Relaxed surfaces of GaAl4N5 (R3m)

Miller indices refer to the conventional cell with roughly a = 3.1 Å, c = 76.1 Å. A slab's termination, or an adsorbate's site, needn't be the most stable one. Unless it was free, the lattice is the bulk crystal's, which may come from another functional.

A (11-20) slab (56 Al, 14 Ga and 70 N atoms), relaxed in r2SCAN:
140
Lattice="5.3835 0 0 1.7945 25.3872 0 0 0 23.2645" pbc="T T F"
N 5.393 1.94 6.807
N 5.412 24.67 6.84
Ga 5.233 0.115 7.048
N 1.849 4.545 6.985
N 3.658 7.038 7.023
N 5.451 9.555 7.031
N 1.855 12.076 7.032
N 3.642 14.599 7.032
N 5.43 17.122 7.032
N 1.838 19.643 7.028
N 3.641 22.153 7.013
Ga 1.648 2.725 7.067
Al 3.467 5.277 7.173
Al 5.261 7.794 7.199
Al 1.668 10.315 7.204
Al 3.455 12.838 7.205
Al 5.243 15.361 7.205
Al 1.647 17.882 7.204
Al 3.442 20.397 7.196
Al 5.242 22.917 7.154
N 2.721 1.916 8.439
Ga 4.512 2.595 8.414
N 2.703 24.704 8.444
Ga 4.5 25.373 8.398
N 4.531 4.537 8.508
Al 0.926 5.163 8.484
N 0.942 7.046 8.534
Al 2.72 7.687 8.498
N 2.732 9.57 8.539
Al 4.509 10.21 8.5
N 4.52 12.094 8.539
Al 0.914 12.734 8.501
N 6.308 14.617 8.54
Al 2.701 15.258 8.501
N 2.712 17.141 8.54
Al 4.49 17.78 8.502
N 4.503 19.663 8.539
Al 6.279 20.307 8.493
N 6.293 22.196 8.517
Al 2.691 22.824 8.464
N 5.403 1.932 10.036
N 5.38 24.705 10.039
Ga 1.83 2.596 10.056
N 1.829 4.552 10.072
Al 3.625 5.157 10.089
N 3.622 7.053 10.084
Al 5.414 7.684 10.101
N 5.409 9.578 10.087
Al 1.818 10.209 10.102
N 1.813 12.103 10.088
Al 3.605 12.734 10.102
N 3.601 14.628 10.088
Al 5.393 15.258 10.103
N 5.389 17.153 10.089
Al 1.796 17.785 10.102
N 1.791 19.681 10.086
Al 3.584 20.31 10.097
N 3.578 22.208 10.075
Al 5.376 22.821 10.084
Ga 1.806 25.378 10.054
N 2.72 1.926 11.632
Ga 4.53 2.592 11.632
N 4.529 4.547 11.632
Al 0.941 5.154 11.632
N 0.938 7.049 11.632
Al 2.729 7.678 11.632
N 2.724 9.573 11.632
Al 4.515 10.205 11.632
N 4.511 12.099 11.632
Al 0.919 12.73 11.632
N 6.299 14.624 11.632
Al 2.706 15.256 11.632
N 2.703 17.151 11.632
Al 4.493 17.782 11.632
N 4.488 19.678 11.632
Al 6.28 20.306 11.632
N 6.274 22.202 11.632
Al 2.688 22.819 11.632
N 2.693 24.703 11.632
Ga 4.505 25.372 11.632
N 5.403 1.932 13.228
Ga 1.83 2.596 13.208
N 1.829 4.552 13.193
Al 3.625 5.157 13.175
N 3.622 7.053 13.181
Al 5.414 7.684 13.164
N 5.409 9.578 13.177
Al 1.818 10.209 13.162
N 1.813 12.103 13.177
Al 3.605 12.734 13.162
N 3.601 14.628 13.176
Al 5.393 15.258 13.162
N 5.389 17.153 13.176
Al 1.796 17.785 13.163
N 1.791 19.681 13.179
Al 3.584 20.31 13.167
N 3.578 22.208 13.19
Al 5.376 22.821 13.18
N 5.38 24.705 13.225
Ga 1.806 25.378 13.21
N 0.942 7.046 14.731
N 2.732 9.57 14.725
N 4.52 12.094 14.725
N 6.308 14.617 14.725
N 2.712 17.141 14.724
N 4.503 19.663 14.725
N 6.293 22.196 14.748
N 2.721 1.916 14.825
N 4.531 4.537 14.756
Al 0.926 5.163 14.78
Al 2.72 7.687 14.766
Al 4.509 10.21 14.764
Al 0.914 12.734 14.764
Al 2.701 15.258 14.764
Al 4.49 17.78 14.763
Al 6.279 20.307 14.772
Al 2.691 22.824 14.8
N 2.703 24.704 14.82
Ga 4.512 2.595 14.851
Ga 4.5 25.373 14.866
Al 3.467 5.277 16.092
Al 5.261 7.794 16.065
Al 1.668 10.315 16.06
Al 3.455 12.838 16.06
Al 5.243 15.361 16.06
Al 1.647 17.882 16.061
Al 3.442 20.397 16.068
Al 5.242 22.917 16.11
Ga 5.233 0.115 16.217
Ga 1.648 2.725 16.198
N 3.658 7.038 16.241
N 5.451 9.555 16.234
N 1.855 12.076 16.233
N 3.642 14.599 16.233
N 5.43 17.122 16.232
N 1.838 19.643 16.236
N 1.849 4.545 16.28
N 3.641 22.153 16.251
N 5.412 24.67 16.424
N 5.393 1.94 16.457

A (1 0 -1 40) slab (56 Al, 14 Ga and 70 N atoms), relaxed in r2SCAN with the first 60 atoms held:
140
Lattice="3.1082 0 0 0 43.9613 0 0 0 23.4252" pbc="T T F"
N 0 1.161 10.125
Al 1.554 2.254 10.133
N 0 5.545 10.142
Al 1.554 6.639 10.149
Ga 1.554 33.035 10.122
N 0 36.362 10.079
Al 1.554 37.447 10.1
N 0 40.738 10.108
Al 1.554 41.831 10.116
N 0 9.929 10.159
Al 1.554 11.023 10.166
N 0 14.314 10.175
Al 1.554 15.407 10.183
N 0 18.698 10.192
Al 1.554 19.792 10.2
N 0 23.082 10.208
Al 1.554 24.174 10.22
N 0 27.458 10.237
Ga 1.554 28.589 10.192
N 0 31.908 10.161
N 1.554 38.56 11.633
Al 0 0.068 11.67
N 1.554 3.358 11.679
Al 0 4.452 11.687
N 1.554 7.743 11.696
Al 0 8.836 11.704
N 1.554 12.127 11.713
Al 0 13.22 11.721
N 1.554 16.511 11.73
Al 0 17.605 11.737
N 1.554 20.895 11.747
Ga 0 30.787 11.747
N 1.554 34.106 11.715
Ga 0 35.232 11.676
Al 0 39.644 11.654
N 1.554 42.935 11.663
Al 0 21.989 11.754
N 1.554 25.28 11.763
Al 0 26.371 11.774
N 1.554 29.656 11.792
N 0 1.172 13.217
Al 1.554 2.265 13.225
N 0 5.556 13.234
Al 1.554 6.649 13.242
Ga 1.554 37.43 13.231
N 0 40.757 13.188
Al 1.554 41.842 13.209
N 0 9.94 13.251
Al 1.554 11.034 13.258
N 0 14.324 13.267
Al 1.554 15.418 13.275
N 0 18.709 13.284
Al 1.554 19.802 13.292
N 0 23.093 13.301
Al 1.554 24.187 13.308
N 0 27.477 13.317
Al 1.554 28.569 13.328
N 0 31.853 13.346
Ga 1.554 32.984 13.301
N 0 36.303 13.27
N 0 27.408 6.964
N 0 32.034 7.004
N 0 36.423 7.034
N 0 40.802 7.049
N 0 1.225 7.066
N 0 5.61 7.083
N 0 9.995 7.1
N 0 14.38 7.117
N 0 18.768 7.133
N 0 22.982 7.06
Al 1.554 2.083 7.238
Ga 1.554 23.927 7.24
Ga 1.554 28.346 7.188
Al 1.554 32.878 7.205
Al 1.554 37.28 7.204
Al 1.554 41.66 7.221
Al 1.554 6.467 7.255
Al 1.554 10.851 7.272
Al 1.554 15.236 7.289
Al 1.554 19.626 7.297
Al 0 0.07 8.532
Al 0 4.454 8.548
Ga 0 30.822 8.501
N 1.554 34.199 8.516
Al 0 35.265 8.495
N 1.554 38.572 8.546
Al 0 39.648 8.516
N 1.554 3.378 8.577
N 1.554 7.763 8.594
Al 0 8.838 8.565
N 1.554 12.147 8.611
Al 0 13.223 8.581
N 1.554 16.533 8.627
Al 0 17.61 8.597
Al 0 21.962 8.634
N 1.554 25.233 8.646
Ga 0 26.355 8.593
N 1.554 29.691 8.555
N 1.554 42.955 8.56
N 1.554 20.904 8.657
N 1.554 42.979 14.744
Al 0 0.085 14.803
N 1.554 3.381 14.785
Al 0 4.455 14.821
N 1.554 7.763 14.803
Al 0 8.839 14.838
N 1.554 12.148 14.82
N 1.554 16.532 14.837
N 1.554 38.559 14.842
Al 0 13.223 14.855
Al 0 17.607 14.872
N 1.554 20.917 14.854
Al 0 21.991 14.889
N 1.554 25.302 14.869
Al 0 26.377 14.906
N 1.554 29.685 14.884
Al 0 30.76 14.927
N 1.554 34.096 14.932
Ga 0 35.22 14.931
Ga 0 39.68 14.858
Al 1.554 2.079 16.119
Al 1.554 6.457 16.132
Al 1.554 10.841 16.149
Al 1.554 15.225 16.166
Al 1.554 19.609 16.182
Al 1.554 23.995 16.199
Al 1.554 28.38 16.215
Al 1.554 32.773 16.232
Ga 1.554 41.71 16.198
N 0 1.223 16.28
N 0 5.599 16.297
N 0 9.984 16.313
N 0 14.368 16.33
N 0 18.752 16.347
Ga 1.554 37.271 16.262
N 0 23.138 16.363
N 0 27.522 16.379
N 0 31.914 16.385
N 0 36.338 16.515
N 0 40.779 16.461

A (11-23) slab (56 Al, 14 Ga and 70 N atoms), relaxed in r2SCAN with the first 52 atoms held:
140
Lattice="5.3835 0 0 -0.8972 25.4347 0 0 0 24.6795" pbc="T T F"
N 3.589 6.881 10.387
Al 0 7.505 10.425
N 0 9.394 10.54
Al 1.794 10.018 10.579
N 1.794 11.908 10.694
Al 3.589 12.532 10.732
N 3.589 14.421 10.848
Al 0 15.045 10.886
N 0 16.935 11.002
Al 1.794 17.559 11.04
N 1.794 19.448 11.156
Al 3.589 20.073 11.194
N 3.589 21.962 11.31
Al 0 22.582 11.348
N 0 24.461 11.463
Ga 1.794 25.149 11.505
N 2.692 1.653 11.624
Ga 4.486 2.335 11.665
N 4.486 4.288 11.785
Al 0.897 4.896 11.822
N 0.897 6.786 11.938
Al 2.692 7.41 11.976
N 2.692 9.299 12.092
Al 4.486 9.924 12.13
N 4.486 11.813 12.245
Al 0.897 12.437 12.284
N 0.897 14.326 12.399
Al 2.692 14.95 12.438
N 2.692 16.84 12.553
Al 4.486 17.464 12.591
N 4.486 19.353 12.707
Al 0.897 19.978 12.745
N 0.897 21.867 12.861
Al 2.692 22.487 12.899
N 2.692 24.366 13.014
Ga 4.486 25.055 13.056
N 0 1.558 13.175
Ga 1.794 2.24 13.216
N 1.794 4.193 13.336
Al 3.589 4.801 13.373
N 3.589 6.691 13.489
Al 0 7.315 13.527
N 0 9.204 13.643
Al 1.794 9.829 13.681
N 1.794 11.718 13.797
Al 3.589 12.342 13.835
N 3.589 14.231 13.95
Al 0 14.856 13.989
N 0 16.745 14.104
Al 1.794 17.369 14.143
N 1.794 19.258 14.258
Al 3.589 19.883 14.296
N 5.277 2.051 6.744
Ga 1.544 2.73 7.074
N 1.831 4.552 7.157
N 3.635 7.03 7.326
Al 3.452 5.254 7.374
Al -0.146 7.774 7.54
N 0.044 9.545 7.482
N 1.837 12.062 7.635
Al 1.646 10.291 7.696
Al 3.44 12.807 7.849
N 3.632 14.577 7.789
N 0.044 17.092 7.944
Al -0.149 15.322 8.003
N 1.839 19.606 8.1
Al 1.645 17.838 8.158
Al 3.442 20.35 8.312
N 3.637 22.114 8.255
N 0.029 24.628 8.28
N 2.674 1.847 8.415
Ga 4.497 2.491 8.395
Al -0.144 22.861 8.445
Ga 1.646 25.42 8.517
N 4.493 4.453 8.687
Al 0.89 5.073 8.671
N 0.915 6.957 8.835
Al 2.694 7.59 8.833
N 2.709 9.473 8.987
Al 4.488 10.109 8.989
N 4.504 11.989 9.14
Al 0.899 12.624 9.144
N 0.915 14.504 9.294
Al 2.694 15.139 9.298
N 2.71 17.019 9.448
Al 4.489 17.654 9.453
N 4.506 19.532 9.605
Al 0.9 20.174 9.605
Al 2.696 22.693 9.747
N 0.917 22.058 9.753
N 2.709 24.579 9.86
Ga -0.879 25.277 9.868
N -0.016 1.762 10.028
Ga 1.785 2.452 10.09
N 1.792 4.383 10.236
Al 3.591 4.986 10.275
N 3.586 21.78 14.415
Al -0.003 22.404 14.435
N -0.008 24.273 14.615
Ga 1.786 24.956 14.624
N 2.69 1.441 14.786
Ga 4.494 2.102 14.851
N 4.5 4.06 14.895
Al 0.892 4.694 14.959
N 0.914 6.577 15.042
Al 2.693 7.212 15.113
N 2.709 9.095 15.198
Al 4.488 9.728 15.267
N 4.504 11.611 15.352
Al 0.9 12.243 15.421
N 0.916 14.127 15.506
Al 2.695 14.757 15.575
N 2.711 16.642 15.659
Al 4.49 17.271 15.728
N 4.506 19.157 15.813
Al 0.901 19.791 15.882
N 0.915 21.685 15.971
Al 2.705 22.288 16.036
Ga 1.616 2.183 16.223
N 2.746 24.181 16.17
Al 3.444 4.719 16.275
Ga -0.85 24.938 16.295
N -0.022 1.369 16.399
N 1.822 3.989 16.414
Al -0.149 7.236 16.422
N 3.633 6.468 16.543
Al 1.645 9.753 16.576
N 0.043 8.984 16.699
Al 3.44 12.268 16.73
N 1.837 11.501 16.854
Al -0.149 14.782 16.884
N 3.632 14.017 17.008
Al 1.645 17.297 17.037
N 0.043 16.532 17.162
Al 3.442 19.804 17.195
N 1.836 19.048 17.315
Al -0.147 22.313 17.363
N 3.631 21.555 17.472
Ga 1.749 24.642 17.702
N 0.034 24.049 17.812

A (11-26) slab (56 Al, 14 Ga and 70 N atoms), relaxed in r2SCAN with the first 56 atoms held:
140
Lattice="5.3835 0 0 1.7945 25.5768 0 0 0 25.7237" pbc="T T F"
Al 1.794 9.019 10.741
Al 2.692 21.701 10.728
N 1.794 10.897 10.971
Al 3.589 11.518 11.047
N 2.692 23.57 10.957
Ga 4.486 24.254 11.041
N 2.692 0.606 11.277
N 3.589 13.397 11.277
Ga 4.486 1.283 11.36
Al 5.383 14.018 11.353
N 4.486 3.225 11.598
N 5.383 15.896 11.583
Al 0.897 3.83 11.672
Al 1.794 16.517 11.659
N 0.897 5.709 11.902
N 1.794 18.396 11.889
Al 2.692 6.33 11.978
Al 3.589 19.017 11.965
N 2.692 8.209 12.208
N 3.589 20.896 12.195
Al 4.486 8.83 12.284
Al 5.383 21.512 12.271
N 4.486 10.709 12.514
N 5.383 23.381 12.5
Al 0.897 11.329 12.59
Ga 1.794 24.066 12.583
N 5.383 0.417 12.82
N 6.281 13.208 12.82
Ga 1.794 1.094 12.902
Al 2.692 13.829 12.896
N 1.794 3.036 13.14
N 2.692 15.708 13.126
Al 3.589 3.641 13.214
Al 4.486 16.328 13.202
N 3.589 5.521 13.444
N 4.486 18.207 13.432
Al 5.383 6.141 13.52
Al 6.281 18.828 13.508
N 6.281 20.707 13.738
N 5.383 8.02 13.75
Al 1.794 8.641 13.826
Al 2.692 21.324 13.813
N 2.692 23.192 14.042
N 1.794 10.52 14.056
Al 3.589 11.14 14.132
Ga 4.486 23.877 14.126
N 2.692 0.228 14.362
Ga 4.486 0.905 14.445
N 3.589 13.019 14.362
Al 5.383 13.64 14.438
N 4.486 2.848 14.683
N 5.383 15.519 14.668
Al 1.794 16.139 14.744
Al 0.897 3.452 14.757
N 0.897 5.332 14.987
N 1.794 18.018 14.974
Al 3.517 4.359 7.341
N 3.601 6.138 7.281
N 2.114 3.213 7.377
Al 5.203 6.903 7.573
N 5.404 8.673 7.616
N 2.42 1.813 7.792
Al 1.616 9.436 7.878
N 1.821 11.204 7.924
Al 3.421 11.951 8.186
N 3.624 13.719 8.231
Ga 4.227 1.708 8.401
Al 5.224 14.462 8.493
N 5.422 16.232 8.537
N 4.621 3.56 8.565
Al 0.995 4.088 8.628
N 0.92 5.988 8.768
Al 2.677 6.667 8.836
Al 1.639 16.971 8.8
N 1.833 18.742 8.845
N 2.694 8.534 9.1
Al 3.433 19.478 9.11
Al 4.471 9.181 9.156
N 3.616 21.25 9.17
N 5.364 23.779 9.338
N 4.493 11.048 9.415
Al 5.218 21.985 9.402
Al 0.887 11.696 9.467
N 5.383 0.77 9.6
Ga 1.815 1.515 9.719
N 6.292 13.562 9.724
Ga 7.019 24.458 9.663
Al 2.688 14.203 9.775
N 2.707 16.07 10.031
Al 4.486 16.708 10.082
N 1.82 3.409 10.15
Al 3.597 4.027 10.178
N 3.59 5.897 10.345
N 4.503 18.577 10.338
Al 5.391 6.5 10.445
Al 6.279 19.215 10.388
N 6.29 21.096 10.639
N 5.383 8.383 10.652
Al 3.585 18.656 15.038
Al 2.681 5.95 15.104
N 2.709 7.824 15.289
N 3.585 20.533 15.276
Al 4.489 8.445 15.409
Al 5.38 21.163 15.358
N 4.506 10.319 15.598
N 5.378 23.017 15.621
Al 0.9 10.947 15.714
Ga 1.804 23.692 15.687
N 0.029 0.07 15.929
N 0.916 12.819 15.905
Al 2.694 13.449 16.02
Ga 1.84 0.771 16.105
Al 3.397 3.408 16.097
N 1.795 2.655 16.152
N 2.711 15.32 16.21
Al 4.488 15.956 16.322
Al 5.227 5.888 16.412
N 3.619 5.136 16.48
N 4.507 17.825 16.503
Al 6.282 18.468 16.631
Al 1.647 8.39 16.713
N 5.428 7.619 16.788
N 6.304 20.341 16.826
Al 3.443 10.892 17.018
Al 2.702 20.967 16.961
N 1.842 10.118 17.092
N 2.722 22.824 17.196
Al 5.236 13.398 17.323
N 3.637 12.619 17.398
Ga 4.481 23.567 17.387
N 4.511 25.475 17.524
Al 1.646 15.903 17.626
Ga 4.539 0.059 17.664
N 5.429 15.124 17.701
Al 3.448 18.4 17.927
N 1.843 17.627 18.003
N 3.656 20.116 18.309
Al 5.254 20.904 18.268
Ga 7.006 23.529 18.632
N 5.434 22.592 18.805
